Relaxed surfaces of YZr3Ir2 (Fd-3m)

Miller indices refer to the conventional cell with roughly a = 12.8 Å. A slab's termination, or an adsorbate's site, needn't be the most stable one. Unless it was free, the lattice is the bulk crystal's, which may come from another functional.

A (111) slab (16 Ir, 8 Y and 24 Zr atoms), relaxed in r2SCAN with the first 20 atoms held:
48
Lattice="9.0109 0 0 -4.5054 7.8037 0 0 0 28.6155" pbc="T T F"
Zr -0.587 2.262 11.769
Zr 5.093 2.262 11.769
Zr 2.253 7.181 11.769
Ir 2.253 1.703 13.31
Ir 0.348 5.001 13.31
Ir 4.157 5.001 13.31
Ir 6.758 1.301 13.595
Zr -2.253 4.58 13.608
Zr -3.918 7.465 13.608
Zr -0.587 7.465 13.608
Y 0 2.601 15.007
Y 4.505 2.601 15.007
Y 2.253 6.503 15.007
Zr 2.253 0.622 16.407
Ir 2.253 3.902 16.42
Zr -0.587 5.542 16.407
Zr 5.093 5.542 16.407
Ir 4.854 0.201 16.705
Ir 8.663 0.201 16.705
Ir 6.758 3.5 16.705
Y 2.253 1.426 7.694
Y 0.108 5.14 7.694
Y 4.397 5.14 7.694
Ir -2.253 6.503 8.93
Zr 5.033 0.305 9.199
Zr 8.483 0.305 9.199
Zr 6.758 3.293 9.199
Ir 0.344 2.8 9.325
Ir 4.161 2.8 9.325
Ir 2.253 6.106 9.325
Zr 2.253 0.611 10.872
Zr -0.597 5.547 10.872
Zr 5.102 5.547 10.872
Y 2.253 3.902 11.265
Zr 0.609 2.953 18.245
Zr 3.897 2.953 18.245
Zr 2.253 5.8 18.245
Y 6.758 1.301 18.478
Zr -2.253 4.495 19.269
Zr -3.992 7.507 19.269
Zr -0.513 7.507 19.269
Ir -0.452 2.341 20.476
Ir 4.957 2.341 20.476
Ir 2.253 7.024 20.476
Zr 2.253 1.967 20.84
Zr 0.577 4.869 20.84
Zr 3.928 4.869 20.84
Ir -2.253 6.503 20.917

A (111) slab (32 Ir, 16 Y and 48 Zr atoms), relaxed in r2SCAN with the first 34 atoms held:
96
Lattice="9.0109 0 0 0 15.6073 0 0 0 30.0147" pbc="T T F"
Ir 6.758 1.703 13.31
Ir 4.854 5.001 13.31
Ir 8.663 5.001 13.31
Ir 2.253 9.506 13.31
Ir 0.348 12.805 13.31
Ir 4.157 12.805 13.31
Ir 2.253 1.301 13.595
Zr 2.253 4.58 13.608
Zr 0.587 7.465 13.608
Zr 3.918 7.465 13.608
Ir 6.758 9.104 13.595
Zr 6.758 12.384 13.608
Zr 5.093 15.268 13.608
Zr 8.424 15.268 13.608
Y 0 2.601 15.007
Y 4.505 2.601 15.007
Y 6.758 6.503 15.007
Y 0 10.405 15.007
Y 4.505 10.405 15.007
Y 2.253 14.307 15.007
Zr 6.758 0.622 16.407
Ir 6.758 3.902 16.42
Zr 0.587 5.542 16.407
Zr 3.918 5.542 16.407
Zr 2.253 8.426 16.407
Ir 2.253 11.705 16.42
Zr 5.093 13.345 16.407
Zr 8.424 13.345 16.407
Ir 0.348 0.201 16.705
Ir 4.157 0.201 16.705
Ir 2.253 3.5 16.705
Ir 4.854 8.005 16.705
Ir 8.663 8.005 16.705
Ir 6.758 11.303 16.705
Y 6.758 1.561 7.764
Y 0.089 12.906 7.788
Y 4.416 12.906 7.788
Ir 6.758 14.416 8.941
Zr 2.253 3.425 9.109
Ir 2.253 6.414 9.083
Zr 5.06 8.043 9.103
Zr 8.456 8.043 9.103
Zr 0.587 0.391 9.234
Zr 3.918 0.391 9.234
Zr 6.758 10.85 9.307
Ir 2.253 13.914 9.358
Ir 4.907 2.924 9.496
Ir 8.609 2.924 9.496
Ir 6.758 5.916 9.526
Ir 0.406 10.487 9.462
Ir 4.1 10.487 9.462
Zr 2.253 8.473 10.744
Zr 6.758 0.666 10.841
Zr 0.504 5.532 10.788
Zr 4.002 5.532 10.788
Zr 5.125 13.366 10.866
Zr 8.391 13.366 10.866
Y 2.253 11.738 11.299
Y 6.758 3.887 11.506
Zr 6.758 7.229 11.738
Zr 0.62 2.286 11.781
Zr 3.886 2.286 11.781
Zr 5.068 10.057 11.823
Zr 8.449 10.057 11.823
Zr 2.253 14.969 11.818
Zr 5.06 2.945 18.211
Zr 8.456 2.945 18.211
Zr 6.758 5.834 18.239
Zr 0.618 10.742 18.249
Zr 3.888 10.742 18.249
Zr 2.253 13.63 18.208
Y 6.758 9.134 18.415
Y 2.253 1.299 18.901
Zr 2.253 4.627 19.118
Zr 5.093 15.18 19.115
Zr 8.423 15.18 19.115
Zr 0.524 7.558 19.217
Zr 3.981 7.558 19.217
Zr 6.758 12.292 19.27
Ir 6.758 7.162 20.436
Ir 4.932 9.961 20.465
Ir 8.584 9.961 20.465
Ir 0.297 2.54 20.744
Ir 4.209 2.54 20.744
Ir 2.253 14.567 20.719
Zr 6.758 1.832 20.768
Zr 4.979 5.056 20.803
Zr 8.537 5.056 20.803
Zr 0.559 12.561 20.824
Zr 3.946 12.561 20.824
Zr 2.253 9.628 20.884
Ir 2.253 6.433 20.96
Ir 6.758 14.543 21.033
Y 0.162 0.107 22.281
Y 4.344 0.107 22.281
Y 2.253 3.728 22.33

A (110) slab (24 Ir, 12 Y and 36 Zr atoms), relaxed in r2SCAN with the first 38 atoms held:
72
Lattice="9.0109 0 0 0 12.7433 0 0 0 29.5128" pbc="T T F"
Zr 0.587 4.779 11.916
Zr 3.918 4.779 11.916
Zr 5.093 7.965 11.916
Zr 8.424 7.965 11.916
Ir 6.758 0.246 12.155
Ir 2.253 12.497 12.155
Y 6.758 3.186 12.504
Y 2.253 9.557 12.504
Ir 6.758 6.125 12.852
Ir 2.253 6.618 12.852
Zr 0.587 1.593 13.091
Zr 3.918 1.593 13.091
Zr 5.093 11.15 13.091
Zr 8.424 11.15 13.091
Zr 6.758 0.762 14.756
Ir 4.854 3.432 14.756
Ir 8.663 3.432 14.756
Zr 2.253 3.948 14.756
Y 0 6.372 14.756
Y 4.505 6.372 14.756
Zr 6.758 8.795 14.756
Ir 0.348 9.311 14.756
Ir 4.157 9.311 14.756
Zr 2.253 11.981 14.756
Zr 0.587 1.593 16.422
Zr 3.918 1.593 16.422
Zr 5.093 11.15 16.422
Zr 8.424 11.15 16.422
Ir 6.758 6.125 16.661
Ir 2.253 6.618 16.661
Y 6.758 3.186 17.009
Y 2.253 9.557 17.009
Ir 6.758 0.246 17.357
Ir 2.253 12.497 17.357
Zr 0.587 4.779 17.596
Zr 3.918 4.779 17.596
Zr 5.093 7.965 17.596
Zr 8.424 7.965 17.596
Ir 6.758 6.003 7.804
Ir 2.253 6.901 7.797
Y 2.253 9.821 8.215
Zr 0.548 4.91 8.582
Zr 3.957 4.91 8.582
Zr 5.064 7.813 8.684
Zr 8.452 7.813 8.684
Y 0.003 0.039 10.199
Y 4.503 0.039 10.199
Zr 6.758 5.389 10.222
Ir 0.34 9.814 10.243
Ir 4.165 9.814 10.243
Zr 2.253 2.689 10.324
Ir 4.906 3.075 10.262
Ir 8.61 3.075 10.262
Zr 2.253 7.152 10.274
Zr 6.758 10.201 10.386
Zr 6.758 10.201 19.127
Zr 2.253 2.689 19.189
Zr 2.253 7.152 19.239
Y 0.003 0.039 19.314
Y 4.503 0.039 19.314
Ir 4.906 3.075 19.251
Ir 8.61 3.075 19.251
Zr 6.758 5.389 19.291
Ir 0.34 9.814 19.269
Ir 4.165 9.814 19.269
Zr 5.064 7.813 20.829
Zr 8.452 7.813 20.829
Zr 0.548 4.91 20.931
Zr 3.957 4.91 20.931
Y 2.253 9.821 21.297
Ir 6.758 6.003 21.709
Ir 2.253 6.901 21.716

A (331) slab (32 Ir, 16 Y and 48 Zr atoms), relaxed in r2SCAN with the first 39 atoms held:
96
Lattice="9.0109 0 0 4.5054 19.6388 0 0 0 26.8192" pbc="T T F"
Ir 4.854 16.298 11.361
Ir 8.663 16.298 11.361
Zr 5.093 8.404 11.511
Zr 8.424 8.404 11.511
Zr 11.264 15.796 11.479
Zr 0.587 1.932 11.829
Zr 3.918 1.932 11.829
Y 6.758 3.618 12.035
Y 4.505 13.437 12.035
Y 9.011 13.437 12.035
Zr 3.918 5.303 12.242
Zr 9.598 5.303 12.242
Zr 6.758 11.078 12.591
Zr 9.598 18.47 12.56
Zr 12.929 18.47 12.56
Ir 4.157 10.576 12.71
Ir 9.359 10.576 12.71
Ir 6.758 0.836 13.049
Ir 2.253 0.357 13.162
Zr 2.253 7.977 13.322
Y 6.758 17.055 13.497
Zr 6.758 6.493 13.672
Ir 6.758 14.114 13.832
Ir 11.264 13.634 13.945
Ir 4.854 3.895 14.284
Ir 8.663 3.895 14.284
Zr 2.253 3.393 14.403
Zr 3.918 15.639 14.434
Zr 9.598 15.639 14.434
Zr 5.093 9.168 14.753
Zr 8.424 9.168 14.753
Y 4.505 1.034 14.959
Y 9.011 1.034 14.959
Y 11.264 10.853 14.959
Zr 5.093 12.538 15.165
Zr 8.424 12.538 15.165
Zr 3.918 6.067 15.483
Zr 9.598 6.067 15.483
Zr 11.264 18.314 15.515
Y 6.758 2.828 7.782
Zr 11.264 10.839 7.933
Ir 6.758 0.001 8.049
Ir 6.758 18.715 8.271
Zr 0.473 1.022 8.708
Zr 4.033 1.022 8.708
Zr 6.758 8.797 8.686
Ir 4.1 9.033 8.877
Ir 9.416 9.033 8.877
Y 4.599 6.15 9.023
Y 8.918 6.15 9.023
Zr 4.039 14.372 9.079
Zr 9.477 14.372 9.079
Y 6.758 15.994 9.167
Zr 9.614 17.749 9.366
Zr 12.914 17.749 9.366
Ir 4.825 3.315 9.747
Ir 8.692 3.315 9.747
Zr 5.137 11.257 9.716
Zr 8.379 11.257 9.716
Ir 11.264 12.741 9.83
Zr 2.253 3.923 9.873
Ir 6.758 13.32 10.018
Zr 6.758 0.762 10.427
Ir 2.253 6.739 10.701
Y 11.264 9.929 10.82
Zr 6.758 18.872 10.797
Ir 6.758 6.403 10.999
Ir 4.87 17.843 15.938
Ir 8.646 17.843 15.938
Ir 2.253 8.095 16.001
Y 6.758 4.509 16.169
Ir 6.758 7.746 16.299
Zr 6.758 15.158 16.261
Zr 11.264 13.484 16.653
Ir 2.253 1.042 17.06
Zr 6.758 10.637 17.12
Ir 4.082 11.15 17.116
Ir 9.435 11.15 17.116
Ir 6.758 1.684 17.162
Zr 3.862 3.178 17.273
Zr 9.654 3.178 17.273
Zr 3.877 16.187 17.67
Zr 9.639 16.187 17.67
Zr 4.905 0.036 17.881
Zr 8.611 0.036 17.881
Y 4.402 8.322 17.964
Y 9.114 8.322 17.964
Ir 4.901 5.424 18.09
Ir 8.615 5.424 18.09
Y 6.758 17.949 18.159
Zr 2.253 5.649 18.292
Zr 5.025 13.252 18.38
Zr 8.492 13.252 18.38
Ir 6.758 15.212 18.797
Ir 11.264 14.472 18.914
Zr 6.758 3.582 19.028

A (100) slab (16 Ir, 8 Y and 24 Zr atoms), relaxed in r2SCAN with the first 19 atoms held:
48
Lattice="9.0109 0 0 0 9.0109 0 0 0 27.2127" pbc="T T F"
Zr 2.253 0 11.666
Ir 2.253 2.601 12.183
Ir 2.253 6.41 12.183
Y 0 4.505 12.429
Y 4.505 4.505 12.429
Ir 6.758 2.601 12.675
Ir 6.758 6.41 12.675
Zr 6.758 0 13.191
Zr 0.587 1.665 14.022
Zr 3.918 1.665 14.022
Zr 0.587 7.346 14.022
Zr 3.918 7.346 14.022
Zr 2.253 4.505 14.852
Ir 4.854 4.505 15.368
Ir 8.663 4.505 15.368
Y 6.758 2.253 15.615
Y 6.758 6.758 15.615
Ir 4.854 0 15.861
Ir 8.663 0 15.861
Zr 5.277 2.688 7.891
Zr 8.239 2.688 7.891
Zr 5.277 6.323 7.891
Zr 8.239 6.323 7.891
Zr 6.758 0 8.701
Ir 0.324 0 8.934
Ir 4.182 0 8.934
Y 2.253 2.328 9.208
Y 2.253 6.683 9.208
Ir 0.243 4.505 9.429
Ir 4.263 4.505 9.429
Zr 6.758 4.505 10.081
Zr 5.052 1.652 10.892
Zr 8.464 1.652 10.892
Zr 5.052 7.359 10.892
Zr 8.464 7.359 10.892
Zr 2.253 0 16.543
Zr 0.482 2.824 17.23
Zr 4.023 2.824 17.23
Zr 0.482 6.187 17.23
Zr 4.023 6.187 17.23
Zr 6.758 4.505 18.237
Ir 6.758 2.009 18.295
Ir 6.758 7.002 18.295
Ir 2.253 1.588 18.715
Ir 2.253 7.423 18.715
Y 4.8 0 18.953
Y 8.717 0 18.953
Zr 2.253 4.505 19.169
